Relaxed structures from a DFT study of an O vacancy near the interface of Al2O3 on GaN(0001)

They can include metastable forms and reference structures, such as a clean host or a free molecule. Learned potentials proposed many of the starting structures, and made any amorphous part.

A reaction's end (Al52Ga75H6N75O78), relaxed in HSE06:
286
Lattice="11.4785 0 0 -0.4415 11.47 0 -0.3313 -0.3754 23.6772" pbc="T T T"
N 0.802 10.085 0.039
N 8.754 2.453 0.129
N 2.541 3.999 0.079
N 10.961 4.787 0.118
N 7.87 5.498 0.056
N 6.546 0.175 0.237
N 0.346 1.687 0.195
N 4.756 6.266 0.16
N 6.969 8.555 0.159
N 3.911 9.364 0.192
N 1.693 7.065 0.258
N 10.051 7.833 0.315
N 9.159 10.883 0.301
Ga 5.164 1.481 0.68
Ga 2.168 2.193 0.701
Ga 7.368 3.737 0.68
Ga 2.551 10.627 0.744
Ga 10.49 3.015 0.77
Ga 4.316 4.477 0.751
Ga 1.232 5.242 0.789
Ga 9.59 6.001 0.807
Ga 6.558 6.752 0.772
Ga 3.491 7.572 0.816
Ga 0.352 8.359 0.84
Ga 5.674 9.832 0.826
Ga 10.975 11.339 0.796
Ga 8.306 0.731 0.858
Ga 8.688 9.081 0.897
N 5.189 1.46 2.668
N 2.122 2.219 2.672
N 10.512 2.99 2.722
N 7.399 3.745 2.676
N 4.314 4.509 2.712
N 1.238 5.28 2.736
N 6.533 6.804 2.731
N 2.548 10.641 2.709
N 10.963 11.393 2.738
N 8.291 0.708 2.782
N 9.62 6.03 2.756
N 3.446 7.58 2.753
N 0.364 8.35 2.773
N 8.727 9.107 2.817
N 5.652 9.874 2.762
Ga 3.438 0.955 3.346
Ga 5.642 3.235 3.333
Ga 6.511 0.204 3.37
Ga 0.365 1.717 3.354
Ga 8.734 2.503 3.361
Ga 2.557 3.995 3.356
Ga 10.954 4.768 3.38
Ga 7.844 5.518 3.353
Ga 4.767 6.29 3.359
Ga 1.683 7.061 3.388
Ga 10.067 7.821 3.385
Ga 6.956 8.586 3.402
Ga 3.874 9.375 3.37
Ga 0.805 10.134 3.401
Ga 9.187 10.905 3.391
N 6.517 0.213 5.319
N 3.427 0.971 5.307
N 0.361 1.728 5.312
N 8.743 2.502 5.314
N 5.639 3.256 5.294
N 2.548 4.016 5.314
N 10.955 4.78 5.333
N 7.849 5.547 5.304
N 4.76 6.319 5.312
N 1.676 7.074 5.335
N 10.071 7.842 5.334
N 6.963 8.618 5.342
N 3.868 9.387 5.322
N 0.794 10.144 5.344
N 9.192 10.92 5.336
Ga 8.29 0.716 5.949
Ga 7.405 3.766 5.934
Ga 4.315 4.534 5.936
Ga 9.616 6.053 5.94
Ga 6.529 6.825 5.942
Ga 8.745 9.13 5.944
Ga -0.08 -0.045 5.981
Ga 5.187 1.482 5.955
Ga 2.113 2.243 5.98
Ga 10.513 2.993 5.958
Ga 1.239 5.295 5.979
Ga 3.44 7.6 5.957
Ga 0.359 8.356 5.971
Ga 5.632 9.9 5.958
Ga 2.556 10.665 5.977
N -0.068 -0.033 7.939
N 8.29 0.717 7.9
N 5.172 1.498 7.904
N 2.106 2.267 7.946
N 10.518 2.994 7.913
N 7.406 3.776 7.877
N 4.307 4.561 7.884
N 1.235 5.315 7.945
N 9.612 6.063 7.887
N 6.536 6.854 7.886
N 3.435 7.62 7.909
N 0.365 8.37 7.923
N 8.757 9.151 7.886
N 5.626 9.919 7.907
N 2.55 10.684 7.928
Ga 6.511 0.242 8.54
Ga 8.735 2.504 8.515
Ga 5.63 3.287 8.508
Ga 10.928 4.788 8.526
Ga 7.84 5.56 8.508
Ga 4.768 6.344 8.513
Ga 10.064 7.853 8.503
Ga 6.981 8.657 8.49
Ga 9.196 10.934 8.547
Ga 3.418 0.991 8.6
Ga 0.357 1.739 8.616
Ga 2.57 4.046 8.584
Ga 1.687 7.107 8.576
Ga 3.862 9.404 8.563
Ga 0.802 10.15 8.585
N 8.731 2.516 10.449
N 5.622 3.319 10.43
N 4.792 6.373 10.442
N 10.059 7.843 10.434
N 7.001 8.706 10.422
N 6.489 0.281 10.486
N 10.903 4.789 10.477
N 7.818 5.56 10.464
N 3.849 9.42 10.517
N 0.814 10.129 10.548
N 9.226 10.954 10.497
N 3.377 1.01 10.566
N 0.355 1.745 10.617
N 2.585 4.085 10.569
N 1.7 7.119 10.562
Ga 6.547 6.905 11.038
Ga 5.649 9.95 11.039
Ga 8.281 0.733 11.133
Ga 5.162 1.57 11.147
Ga 10.454 3.007 11.123
Ga 7.383 3.765 11.053
Ga 4.386 4.619 11.143
Ga 1.201 5.331 11.072
Ga 9.562 6.073 11.051
Ga 0.321 8.353 11.136
Ga 8.776 9.174 11.054
Ga -0.055 -0.073 11.22
Ga 3.497 7.624 11.169
Ga 2.549 10.689 11.229
Ga 2.115 2.325 11.255
H 8.331 0.73 12.671
O 6.782 7.32 12.81
O 4.886 1.915 12.907
O 7.306 3.451 12.886
O 0.758 5.334 12.876
O 9.408 6.269 12.941
O 9.067 9.114 12.909
O 5.45 9.904 12.868
O 4.729 4.758 12.995
O 3.944 7.451 12.959
O 0 8.16 13.003
O -0.186 10.986 13.047
O 1.78 2.712 13.114
O 10.325 3.06 13.056
O 2.628 10.873 13.142
Al 8.324 7.683 13.621
Al -0.39 6.54 13.671
Al 5.558 3.289 13.759
Al 0.375 3.789 13.793
Al 5.442 8.266 13.796
Al 8.672 2.874 13.868
Al 10.624 9.541 13.879
Al 4.265 10.746 13.904
Al 4.008 6.038 14.118
Al 1.634 -0.16 14.349
H 1.578 6.92 14.509
H 1.171 7.566 14.557
O 8.594 1.281 14.715
Al 2.667 2.567 14.666
O 10.961 5.112 14.843
O 7.137 8.558 14.844
O 5.428 0.416 15.015
O 5.328 6.833 14.994
O 4.381 9.324 14.967
O 4.095 3.508 15.089
O 9.697 7.349 15.064
O 0.353 0.917 15.15
O 6.574 2.902 15.231
O 0.748 9.786 15.215
O 9.515 10.256 15.194
O 2.886 0.912 15.3
O 8.847 3.868 15.276
Al 10.1 0.539 15.358
Al 9.235 5.552 15.356
O 1.177 3.349 15.479
Al 6.954 1.102 15.554
Al 8.055 9.612 15.94
O 7.543 5.818 15.956
Al 6.602 7.309 16.157
Al 2.569 6.352 16.332
Al 7.353 4.045 16.42
Al 4.424 0.835 16.506
Al 0.072 4.817 16.534
O 7.259 11.035 16.518
Al 4.093 9.089 16.645
Al 0.539 1.906 16.709
Al 4.313 3.902 16.811
O 0.918 6.243 16.822
O 2.587 8.16 16.758
Al 1.052 9.133 16.838
O 10.253 1.359 16.884
O 9.879 5.7 17.066
Al 9.733 7.498 17.102
O 8.112 8.238 17.061
O 6.134 1.369 17.184
O 3.801 2.318 17.405
O 5.379 8.013 17.355
O 10.867 8.808 17.414
O 3.941 10.705 17.423
O 5.89 4.389 17.474
O 3.254 5.148 17.525
O -0.098 3.441 17.625
O 8.486 3.742 17.855
Al 7.147 0.305 18.047
O 1.427 1.294 18.107
Al 9.562 2.399 18.093
O 1.575 9.819 18.475
Al 9.094 5.261 18.745
O 8.474 1.11 18.785
O 9.748 7.175 19.008
Al 3.398 2.315 19.125
Al 5.083 7.643 19.072
Al 10.298 9.253 19.1
Al 1.524 -0.066 19.212
O 5.894 10.734 19.214
Al 5.902 4.622 19.285
O 8.689 10.05 19.348
Al 4.07 10.603 19.326
O -0.636 10.956 19.324
O 2.133 3.607 19.423
Al 2.908 5.293 19.371
O 3.742 8.765 19.396
Al 0.299 3.382 19.466
O 4.657 5.99 19.483
O 1.649 6.607 19.489
O 3.389 0.562 19.603
O 10.537 2.116 19.581
O 10.691 4.885 19.598
Al 1.937 8.407 19.649
Al 9.845 0.422 19.703
O 7.558 5.192 19.742
O 4.86 3.238 19.764
Al -0.18 6.623 19.864
Al 7.111 9.662 19.874
O 6.503 8.069 19.95
O 0.116 8.478 20.101
O 1.58 -0.308 21.139
O 3.047 5.111 21.311
O 3.978 10.588 21.31
O 9.309 0.584 21.433
O 6.742 2.048 21.397
O 0.534 3.556 21.365
O 3.406 2.246 21.534
O 2.046 8.628 21.47
Al 5.269 2.92 21.619
O 8.956 3.834 21.612
O 5.827 4.762 21.552
O 10.797 6.321 21.601
O 7.24 9.742 21.64
Al 3.167 0.417 21.674
Al 7.619 5.123 21.685
O 8.032 6.914 21.747
O 4.835 7.636 21.755
O 10.029 9.246 21.765
Al 0.478 9.569 21.765
Al 8.361 2.107 21.919
Al 2.244 3.615 21.863
Al 10.608 4.507 21.893
Al 6.635 8.055 21.9
Al 4.482 5.886 21.966
Al 3.665 8.986 22.016
Al 9.635 7.519 22.17
Al 8.761 10.447 22.165
H 6.252 -0.224 22.895
H -0.006 1.299 22.854
H 1.355 6.722 22.917
N 3.102 0.506 23.651
N 5.264 2.865 23.665

A reaction's end (Al52Ga75H6N75O78), relaxed in HSE06:
286
Lattice="11.4785 0 0 -0.4415 11.47 0 -0.3313 -0.3754 23.6772" pbc="T T T"
N 7.863 5.502 0.046
N 0.794 10.093 0.039
N 8.744 2.46 0.115
N 2.528 4.01 0.085
N 10.956 4.791 0.124
N 6.54 0.178 0.237
N 0.338 1.693 0.198
N 4.748 6.27 0.165
N 6.963 8.558 0.154
N 3.906 9.37 0.189
N 1.684 7.068 0.257
N 10.047 7.835 0.293
N 9.156 10.89 0.289
Ga 5.159 1.489 0.674
Ga 2.16 2.2 0.704
Ga 7.357 3.742 0.672
Ga 2.545 10.632 0.741
Ga 10.477 3.016 0.771
Ga 4.313 4.477 0.752
Ga 1.225 5.249 0.802
Ga 9.578 6.007 0.802
Ga 6.554 6.754 0.769
Ga 3.483 7.578 0.817
Ga 0.343 8.363 0.835
Ga 5.669 9.833 0.826
Ga 10.967 11.343 0.799
Ga 8.302 0.736 0.852
Ga 8.686 9.085 0.884
N 5.184 1.452 2.667
N 2.113 2.213 2.676
N 10.503 2.983 2.723
N 7.395 3.738 2.676
N 4.307 4.5 2.716
N 1.228 5.273 2.746
N 6.528 6.795 2.732
N 2.54 10.633 2.708
N 10.955 11.385 2.742
N 8.288 0.702 2.779
N 9.612 6.023 2.754
N 3.437 7.571 2.756
N 0.353 8.34 2.771
N 8.722 9.098 2.808
N 5.647 9.864 2.763
Ga 3.431 0.946 3.343
Ga 5.639 3.226 3.334
Ga 6.507 0.194 3.365
Ga 0.354 1.709 3.36
Ga 8.727 2.496 3.369
Ga 2.549 3.987 3.363
Ga 10.942 4.759 3.388
Ga 7.839 5.508 3.359
Ga 4.762 6.282 3.36
Ga 1.673 7.053 3.394
Ga 10.058 7.811 3.39
Ga 6.954 8.575 3.402
Ga 3.867 9.366 3.369
Ga 0.796 10.123 3.401
Ga 9.179 10.893 3.393
N 6.515 0.192 5.316
N 3.42 0.949 5.305
N 0.347 1.71 5.319
N 8.741 2.484 5.326
N 5.64 3.236 5.298
N 2.539 3.997 5.324
N 10.943 4.761 5.342
N 7.846 5.528 5.313
N 4.756 6.299 5.316
N 1.663 7.053 5.345
N 10.06 7.817 5.341
N 6.961 8.595 5.345
N 3.862 9.366 5.321
N 0.783 10.119 5.347
N 9.184 10.894 5.341
Ga 5.183 1.458 5.946
Ga 7.405 3.748 5.949
Ga 4.311 4.511 5.934
Ga 11.389 -0.067 5.985
Ga 8.287 0.695 5.953
Ga 2.103 2.217 5.978
Ga 10.509 2.979 5.983
Ga 1.224 5.272 5.992
Ga 9.609 6.031 5.965
Ga 6.526 6.803 5.952
Ga 3.43 7.578 5.954
Ga 0.342 8.333 5.984
Ga 8.74 9.105 5.962
Ga 5.629 9.878 5.954
Ga 2.545 10.641 5.973
N -0.078 -0.068 7.941
N 8.292 0.689 7.904
N 5.172 1.461 7.893
N 2.095 2.224 7.942
N 10.521 2.977 7.948
N 7.412 3.751 7.9
N 4.307 4.524 7.884
N 9.604 6.027 7.918
N 6.533 6.822 7.9
N 3.423 7.585 7.905
N 0.341 8.331 7.939
N 8.752 9.11 7.909
N 5.621 9.888 7.902
N 2.534 10.644 7.924
N 1.216 5.278 7.966
Ga 6.513 0.208 8.536
Ga 8.739 2.469 8.537
Ga 5.634 3.243 8.499
Ga 4.76 6.313 8.502
Ga 6.969 8.628 8.505
Ga 3.856 9.372 8.549
Ga 3.417 0.951 8.582
Ga 0.349 1.694 8.631
Ga 2.564 4.002 8.564
Ga 10.912 4.771 8.597
Ga 7.838 5.537 8.556
Ga 1.673 7.073 8.575
Ga 10.047 7.805 8.558
Ga 0.785 10.111 8.594
Ga 9.19 10.898 8.559
N 5.637 3.255 10.425
N 4.769 6.332 10.435
N 6.976 8.677 10.438
N 6.498 0.243 10.477
N 3.39 0.955 10.539
N 8.75 2.475 10.473
N 2.593 4.015 10.538
N 7.804 5.541 10.521
N 10.033 7.777 10.502
N 3.838 9.377 10.498
N 9.216 10.908 10.504
N 0.35 1.674 10.634
N 10.893 4.78 10.588
N 1.682 7.068 10.557
N 0.791 10.066 10.553
Ga 5.166 1.507 11.132
Ga 7.393 3.724 11.057
Ga 4.392 4.555 11.071
Ga 1.235 5.272 11.071
Ga 6.507 6.886 11.065
Ga 3.469 7.59 11.128
Ga 8.755 9.137 11.068
Ga 5.624 9.93 11.056
Ga 8.282 0.689 11.156
Ga 2.123 2.248 11.228
Ga 10.477 2.96 11.156
Ga 0.302 8.29 11.17
Ga 2.529 10.638 11.202
Ga -0.078 -0.156 11.273
Ga 9.521 6.049 11.259
H 8.324 0.637 12.695
O 6.555 7.402 12.835
O 4.909 1.787 12.928
O 7.342 3.342 12.872
O 4.854 4.688 12.921
O 1.143 5.216 12.938
O 3.832 7.424 12.949
O 9.012 9.028 12.908
O 5.308 9.995 12.869
O 0.05 7.997 13.033
O 1.853 2.581 13.076
O 10.414 3.066 13.088
O 9.022 6.168 13.132
O -0.271 10.805 13.082
O 2.544 10.875 13.083
Al 8.127 7.708 13.645
Al 5.635 3.19 13.747
Al 0.507 3.714 13.818
Al 5.269 8.407 13.825
Al 8.74 2.901 13.894
Al 4.208 5.994 13.922
Al 0.542 6.573 13.931
Al 4.169 10.958 13.914
Al 10.537 9.307 13.997
Al 1.135 11.187 14.301
Al 2.774 2.433 14.608
O 8.673 1.325 14.745
O -0.352 5.239 14.822
Al 9.279 5.741 14.935
H 1.608 7.21 14.899
O 6.988 8.644 14.855
O 5.54 0.46 15.049
O 4.175 3.467 15.013
H 2.962 5.599 14.953
O 4.229 9.453 14.961
O 5.13 6.917 15.062
O 9.664 7.606 15.098
O 0.414 0.848 15.157
O 3.022 0.767 15.222
O 6.691 2.946 15.23
O 8.967 4.015 15.197
O 0.704 9.7 15.221
O 9.455 10.256 15.207
Al 10.153 0.51 15.364
O 1.314 3.218 15.416
Al 7.041 1.157 15.611
O 7.515 5.933 15.683
Al 7.983 9.652 15.945
Al 6.535 7.351 16.139
Al 7.465 4.197 16.315
Al 2.404 6.428 16.402
Al 4.505 0.84 16.516
Al -0.194 4.974 16.62
Al 4.056 9.144 16.648
O 7.281 11.101 16.569
Al 0.592 1.949 16.664
Al 4.358 3.936 16.735
O 2.574 8.168 16.811
O 10.316 1.36 16.88
Al 1.006 9.135 16.856
O 9.727 5.811 16.965
O 0.822 6.252 17.028
Al 9.64 7.591 17.017
O 7.997 8.278 17.075
O 6.155 1.429 17.223
O 3.812 2.353 17.311
O 5.339 8.073 17.35
O 5.935 4.487 17.38
O 3.277 5.214 17.405
O 10.817 8.854 17.423
O -0.122 3.478 17.534
O 3.967 10.74 17.457
O 8.515 3.8 17.788
Al 9.6 2.452 18.044
Al 7.163 0.37 18.094
O 1.493 1.376 18.117
O 1.567 9.851 18.46
Al 9.067 5.344 18.704
O 8.503 1.188 18.783
Al 3.315 2.329 19.004
O 9.713 7.214 18.994
Al 5.068 7.681 19.061
Al 10.283 9.284 19.102
Al 1.531 -0.03 19.205
Al 5.894 4.639 19.206
O 5.91 10.788 19.25
O 2.123 3.678 19.33
Al 2.924 5.327 19.334
O -0.628 10.998 19.306
Al 0.304 3.455 19.414
O 4.655 6.014 19.422
O 3.742 8.812 19.422
O 8.688 10.101 19.352
Al 4.089 10.648 19.353
O 10.575 2.171 19.545
O 10.702 4.943 19.474
O 1.683 6.648 19.501
O 3.392 0.6 19.601
Al 9.866 0.483 19.688
O 4.814 3.274 19.686
O 7.539 5.204 19.709
Al 1.94 8.444 19.653
Al -0.181 6.655 19.809
O 6.491 8.096 19.942
Al 7.117 9.683 19.869
O 0.115 8.501 20.082
O 1.578 -0.28 21.134
O 0.544 3.627 21.323
O 3.056 5.123 21.294
O 3.976 10.623 21.323
O 9.316 0.617 21.42
O 6.732 2.097 21.361
O 3.399 2.284 21.542
O 5.811 4.778 21.537
O 2.037 8.662 21.473
Al 5.242 2.95 21.566
O 8.963 3.857 21.592
O 10.783 6.32 21.557
O 7.246 9.751 21.637
Al 3.162 0.454 21.672
Al 7.605 5.13 21.656
O 8.021 6.92 21.73
O 4.827 7.646 21.748
O 10.03 9.26 21.751
Al 0.474 9.594 21.763
Al 8.349 2.131 21.902
Al 2.242 3.649 21.874
Al 10.609 4.524 21.913
Al 6.63 8.066 21.891
Al 4.476 5.897 21.975
Al 3.662 9.007 22.009
Al 9.631 7.525 22.142
Al 8.765 10.469 22.148
H 6.244 -0.227 22.895
H -0.015 1.298 22.856
H 1.347 6.72 22.917
N 3.093 0.517 23.652
N 5.258 2.871 23.656
